Relaxed crystal structures

KTlCuCl3 (Cmcm), relaxed in optB86b-vdW:
{"group": "Cmcm", "cell": {"a": 3.98, "b": 20.733, "c": 7.427}, "sites": [["K", "4c", 0, 0.1769, 0.25], ["Tl", "4c", 0, 0.9808, 0.25], ["Cu", "4c", 0, 0.3567, 0.25], ["Cl", "4c", 0, 0.7908, 0.25], ["Cl", "8f", 0, 0.4086, 0.5209]]}

KTlCl2 (P4/mmm), relaxed in optB86b-vdW:
{"group": "P4/mmm", "cell": {"a": 3.773, "c": 7.581}, "sites": [["Tl", "1a", 0, 0, 0], ["K", "1b", 0, 0, 0.5], ["Cl", "2h", 0.5, 0.5, 0.258]]}

TlCl (Fm-3m), relaxed in optB86b-vdW:
{"group": "Fm-3m", "cell": {"a": 6.394}, "sites": [["Tl", "4a", 0, 0, 0], ["Cl", "4b", 0.5, 0.5, 0.5]]}

KTlCl2 (P4/mmm), relaxed in optB86b-vdW:
{"group": "P4/mmm", "cell": {"a": 4.475, "c": 6.32}, "sites": [["Tl", "1a", 0, 0, 0], ["K", "1d", 0.5, 0.5, 0.5], ["Cl", "1c", 0.5, 0.5, 0], ["Cl", "1b", 0, 0, 0.5]]}

K3TlCl4 (Pm-3m), relaxed in optB86b-vdW:
{"group": "Pm-3m", "cell": {"a": 6.29}, "sites": [["Tl", "1a", 0, 0, 0], ["K", "3c", 0, 0.5, 0.5], ["Cl", "3d", 0.5, 0, 0], ["Cl", "1b", 0.5, 0.5, 0.5]]}

KTlCl2 (P4/nmm), relaxed in optB86b-vdW:
{"group": "P4/nmm", "origin": 2, "cell": {"a": 4.473, "c": 12.664}, "sites": [["Tl", "2c", 0.25, 0.25, 0.1256], ["Cl", "2c", 0.25, 0.25, 0.3774], ["K", "2c", 0.25, 0.25, 0.6241], ["Cl", "2c", 0.25, 0.25, 0.8678]]}

K2TlCl3 (Cmmm), relaxed in r2SCAN:
{"group": "Cmmm", "cell": {"a": 4.88, "b": 18.314, "c": 4.075}, "sites": [["Tl", "2a", 0, 0, 0], ["Cl", "2c", 0.5, 0, 0.5], ["Cl", "4i", 0, 0.1737, 0], ["K", "4j", 0, 0.3285, 0.5]]}

KTlCl4 (I41/a), relaxed in optB86b-vdW:
{"group": "I4_1/a", "origin": 2, "cell": {"a": 6.912, "c": 15.114}, "sites": [["Tl", "4a", 0, 0.25, 0.125], ["K", "4b", 0, 0.25, 0.625], ["Cl", "16f", 0.1717, 0.0011, 0.2134]]}
